Relaxed structures from a DFT study of SiH2Cl2 adsorbed on Si(100)-(2×1), with one Cl on each dimer atom

They can include metastable forms and reference structures, such as a clean host or a free molecule. Learned potentials proposed many of the starting structures, and made any amorphous part.

A slab (Cl10H18Si57), relaxed in r2SCAN+rVV10 with the first 32 atoms held:
85
Lattice="10.8715 0 0 0 10.8715 0 0 0 32" pbc="T T F"
H 0.805 0.805 5.004
H 6.24 0.804 5
H 1.913 1.913 5.004
H 7.35 1.914 5
H 3.523 3.523 5.004
H 8.958 3.522 5
H 4.63 4.63 5.004
H 10.068 4.632 5
H 0.804 6.24 5
H 6.241 6.241 5.004
H 7.348 7.348 5.004
H 1.914 7.35 5
H 3.522 8.958 5
H 8.959 8.959 5.004
H 4.632 10.068 5
H 10.066 10.066 5.004
Si 0 0 5.927
Si 5.436 0 5.927
Si 2.718 2.718 5.927
Si 8.154 2.718 5.927
Si 0 5.436 5.927
Si 5.436 5.436 5.927
Si 2.718 8.154 5.927
Si 8.154 8.154 5.927
Si 4.077 1.359 7.286
Si 9.513 1.359 7.286
Si 1.359 4.077 7.286
Si 6.795 4.077 7.286
Si 4.077 6.795 7.286
Si 9.513 6.795 7.286
Si 1.359 9.513 7.286
Si 6.795 9.513 7.286
Si 8.132 0.022 8.643
Si 5.458 2.696 8.643
Si 10.85 2.74 8.643
Si 8.176 5.414 8.642
Si 2.696 5.458 8.643
Si 0.022 8.133 8.643
Si 5.414 8.176 8.643
Si 2.74 10.85 8.642
Si 1.359 1.358 9.922
Si 4.077 4.076 9.922
Si 6.796 6.795 9.922
Si 9.513 9.513 9.924
Si 6.795 1.359 10.078
Si 9.512 4.077 10.077
Si 1.359 6.795 10.077
Si 4.077 9.514 10.077
Si 0 0 11.247
Si 2.718 2.716 11.242
Si 5.437 5.436 11.243
Si 8.154 8.154 11.246
Si 5.436 0.001 11.475
Si 8.154 2.718 11.476
Si 10.87 5.436 11.473
Si 2.717 8.155 11.473
Si 9.579 1.294 12.728
Si 4.011 1.425 12.726
Si 1.423 4.009 12.72
Si 6.729 4.143 12.727
Si 4.143 6.731 12.72
Si 9.448 6.861 12.727
Si 6.861 9.448 12.726
Si 1.294 9.579 12.728
Si 2.216 0.504 13.942
Si 0.505 2.216 13.941
Si 4.929 3.224 13.938
Si 3.218 4.934 13.928
Si 7.648 5.942 13.938
Si 5.937 7.652 13.937
Si 10.369 8.657 13.942
Si 8.658 10.368 13.94
Cl 2.713 0.009 15.877
Cl 0.015 2.716 15.876
Cl 5.417 2.73 15.876
Cl 2.697 5.442 15.854
Cl 8.146 5.447 15.876
Cl 5.428 8.149 15.87
Cl 10.868 8.162 15.877
Cl 8.158 10.864 15.875
H 5.456 5.468 17.682
Si 4.727 5.475 18.96
Cl 3.476 7.092 18.996
Cl 3.645 3.751 19.108
H 5.622 5.561 20.127

A slab (Cl10H18Si57), relaxed in r2SCAN+rVV10 with the first 32 atoms held:
85
Lattice="10.8715 0 0 0 10.8715 0 0 0 32" pbc="T T F"
H 0.805 0.805 5.004
H 6.24 0.804 5
H 1.913 1.913 5.004
H 7.35 1.914 5
H 3.523 3.523 5.004
H 8.958 3.522 5
H 4.63 4.63 5.004
H 10.068 4.632 5
H 0.804 6.24 5
H 6.241 6.241 5.004
H 7.348 7.348 5.004
H 1.914 7.35 5
H 3.522 8.958 5
H 8.959 8.959 5.004
H 4.632 10.068 5
H 10.066 10.066 5.004
Si 0 0 5.927
Si 5.436 0 5.927
Si 2.718 2.718 5.927
Si 8.154 2.718 5.927
Si 0 5.436 5.927
Si 5.436 5.436 5.927
Si 2.718 8.154 5.927
Si 8.154 8.154 5.927
Si 4.077 1.359 7.286
Si 9.513 1.359 7.286
Si 1.359 4.077 7.286
Si 6.795 4.077 7.286
Si 4.077 6.795 7.286
Si 9.513 6.795 7.286
Si 1.359 9.513 7.286
Si 6.795 9.513 7.286
Si 8.132 0.022 8.643
Si 5.458 2.696 8.643
Si 10.85 2.74 8.643
Si 8.176 5.414 8.643
Si 2.697 5.458 8.643
Si 0.022 8.132 8.643
Si 5.414 8.176 8.642
Si 2.74 10.85 8.643
Si 1.359 1.359 9.922
Si 4.078 4.077 9.923
Si 6.794 6.795 9.921
Si 9.513 9.514 9.922
Si 6.796 1.36 10.077
Si 9.513 4.077 10.077
Si 1.36 6.795 10.077
Si 4.078 9.513 10.077
Si 0 0.001 11.245
Si 2.718 2.719 11.244
Si 5.437 5.436 11.245
Si 8.153 8.154 11.243
Si 5.437 0.001 11.474
Si 8.155 2.719 11.475
Si 0.001 5.436 11.473
Si 2.72 8.154 11.473
Si 9.58 1.295 12.727
Si 4.013 1.426 12.724
Si 1.426 4.013 12.725
Si 6.731 4.144 12.726
Si 4.144 6.731 12.726
Si 9.448 6.861 12.72
Si 6.863 9.449 12.725
Si 1.296 9.579 12.724
Si 2.216 0.506 13.935
Si 0.505 2.217 13.941
Si 4.934 3.223 13.938
Si 3.223 4.934 13.938
Si 7.654 5.94 13.939
Si 5.943 7.651 13.936
Si 10.37 8.657 13.932
Si 8.661 10.368 13.939
Cl 2.711 0.012 15.872
Cl 0.015 2.712 15.877
Cl 5.431 2.725 15.873
Cl 2.718 5.426 15.873
Cl 8.153 5.447 15.874
Cl 5.448 8.149 15.874
Cl 10.852 8.141 15.866
Cl 8.171 10.859 15.878
H 2.836 8.261 17.651
Si 2.124 8.255 18.94
Cl 0.921 6.604 19.003
Cl 1 9.953 19.074
H 3.035 8.204 20.096

A slab (Cl10H18Si57), relaxed in r2SCAN+rVV10 with the first 32 atoms held:
85
Lattice="10.8715 0 0 0 10.8715 0 0 0 32" pbc="T T F"
H 0.805 0.805 5.004
H 6.24 0.804 5
H 1.913 1.913 5.004
H 7.35 1.914 5
H 3.523 3.523 5.004
H 8.958 3.522 5
H 4.63 4.63 5.004
H 10.068 4.632 5
H 0.804 6.24 5
H 6.241 6.241 5.004
H 7.348 7.348 5.004
H 1.914 7.35 5
H 3.522 8.958 5
H 8.959 8.959 5.004
H 4.632 10.068 5
H 10.066 10.066 5.004
Si 0 0 5.927
Si 5.436 0 5.927
Si 2.718 2.718 5.927
Si 8.154 2.718 5.927
Si 0 5.436 5.927
Si 5.436 5.436 5.927
Si 2.718 8.154 5.927
Si 8.154 8.154 5.927
Si 4.077 1.359 7.286
Si 9.513 1.359 7.286
Si 1.359 4.077 7.286
Si 6.795 4.077 7.286
Si 4.077 6.795 7.286
Si 9.513 6.795 7.286
Si 1.359 9.513 7.286
Si 6.795 9.513 7.286
Si 8.132 0.022 8.643
Si 5.458 2.696 8.643
Si 10.85 2.74 8.643
Si 8.176 5.414 8.642
Si 2.696 5.457 8.643
Si 0.022 8.132 8.643
Si 5.414 8.176 8.643
Si 2.74 10.85 8.643
Si 1.359 1.36 9.922
Si 4.077 4.077 9.922
Si 6.796 6.795 9.921
Si 9.513 9.513 9.923
Si 6.795 1.359 10.077
Si 9.512 4.077 10.077
Si 1.359 6.795 10.077
Si 4.077 9.513 10.076
Si 0 0.001 11.244
Si 2.718 2.718 11.245
Si 5.438 5.436 11.242
Si 8.153 8.154 11.245
Si 5.435 0 11.474
Si 8.154 2.718 11.474
Si -0.001 5.436 11.473
Si 2.718 8.155 11.472
Si 9.578 1.293 12.725
Si 4.011 1.423 12.727
Si 1.423 4.011 12.724
Si 6.728 4.141 12.725
Si 4.143 6.73 12.72
Si 9.447 6.86 12.725
Si 6.859 9.447 12.726
Si 1.293 9.578 12.724
Si 2.214 0.502 13.941
Si 0.504 2.214 13.937
Si 4.931 3.222 13.938
Si 3.222 4.934 13.931
Si 7.647 5.941 13.935
Si 5.936 7.651 13.938
Si 10.368 8.658 13.937
Si 8.657 10.368 13.938
Cl 2.705 0.008 15.877
Cl 0.016 2.712 15.874
Cl 5.42 2.732 15.877
Cl 2.743 5.449 15.865
Cl 8.143 5.443 15.873
Cl 5.437 8.145 15.873
Cl 0.004 8.166 15.871
Cl 8.162 10.865 15.874
H 10.731 5.425 17.607
Si 0.555 5.479 18.903
Cl 1.753 7.135 18.924
Cl 1.686 3.793 19.106
H 10.501 5.563 20.046

A slab (Cl10H18Si57), relaxed in r2SCAN+rVV10 with the first 32 atoms held:
85
Lattice="10.8715 0 0 0 10.8715 0 0 0 32" pbc="T T F"
H 0.805 0.805 5.004
H 6.24 0.804 5
H 1.913 1.913 5.004
H 7.35 1.914 5
H 3.523 3.523 5.004
H 8.958 3.522 5
H 4.63 4.63 5.004
H 10.068 4.632 5
H 0.804 6.24 5
H 6.241 6.241 5.004
H 7.348 7.348 5.004
H 1.914 7.35 5
H 3.522 8.958 5
H 8.959 8.959 5.004
H 4.632 10.068 5
H 10.066 10.066 5.004
Si 0 0 5.927
Si 5.436 0 5.927
Si 2.718 2.718 5.927
Si 8.154 2.718 5.927
Si 0 5.436 5.927
Si 5.436 5.436 5.927
Si 2.718 8.154 5.927
Si 8.154 8.154 5.927
Si 4.077 1.359 7.286
Si 9.513 1.359 7.286
Si 1.359 4.077 7.286
Si 6.795 4.077 7.286
Si 4.077 6.795 7.286
Si 9.513 6.795 7.286
Si 1.359 9.513 7.286
Si 6.795 9.513 7.286
Si 8.132 0.023 8.643
Si 5.457 2.697 8.643
Si 10.849 2.74 8.643
Si 8.175 5.415 8.643
Si 2.696 5.458 8.643
Si 0.023 8.132 8.642
Si 5.414 8.175 8.643
Si 2.74 10.849 8.642
Si 1.357 1.358 9.92
Si 4.078 4.078 9.923
Si 6.794 6.794 9.924
Si 9.514 9.514 9.92
Si 6.795 1.362 10.078
Si 9.511 4.078 10.078
Si 1.359 6.795 10.078
Si 4.076 9.512 10.078
Si -0.001 0.001 11.244
Si 2.716 2.716 11.239
Si 5.435 5.436 11.25
Si 8.155 8.155 11.241
Si 5.435 0.002 11.473
Si 8.151 2.721 11.478
Si 10.87 5.438 11.474
Si 2.718 8.154 11.476
Si 9.578 1.294 12.725
Si 4.007 1.425 12.721
Si 1.423 4.009 12.718
Si 6.728 4.146 12.736
Si 4.143 6.73 12.73
Si 9.446 6.864 12.725
Si 6.863 9.449 12.719
Si 1.293 9.579 12.726
Si 2.213 0.504 13.94
Si 0.503 2.215 13.938
Si 4.928 3.217 13.941
Si 3.214 4.932 13.937
Si 7.653 5.945 13.946
Si 5.939 7.66 13.94
Si 10.368 8.659 13.941
Si 8.657 10.369 13.938
Cl 2.701 0.011 15.877
Cl 0.006 2.71 15.873
Cl 5.429 2.656 15.861
Cl 2.643 5.445 15.853
Cl 8.187 5.447 15.871
Cl 5.422 8.213 15.854
Cl 10.862 8.171 15.877
Cl 8.164 10.864 15.874
H 5.452 5.505 17.074
Si 5.087 5.278 18.476
H 4.207 4.112 18.669
Cl 4.117 6.941 19.163
Cl 6.812 4.98 19.527
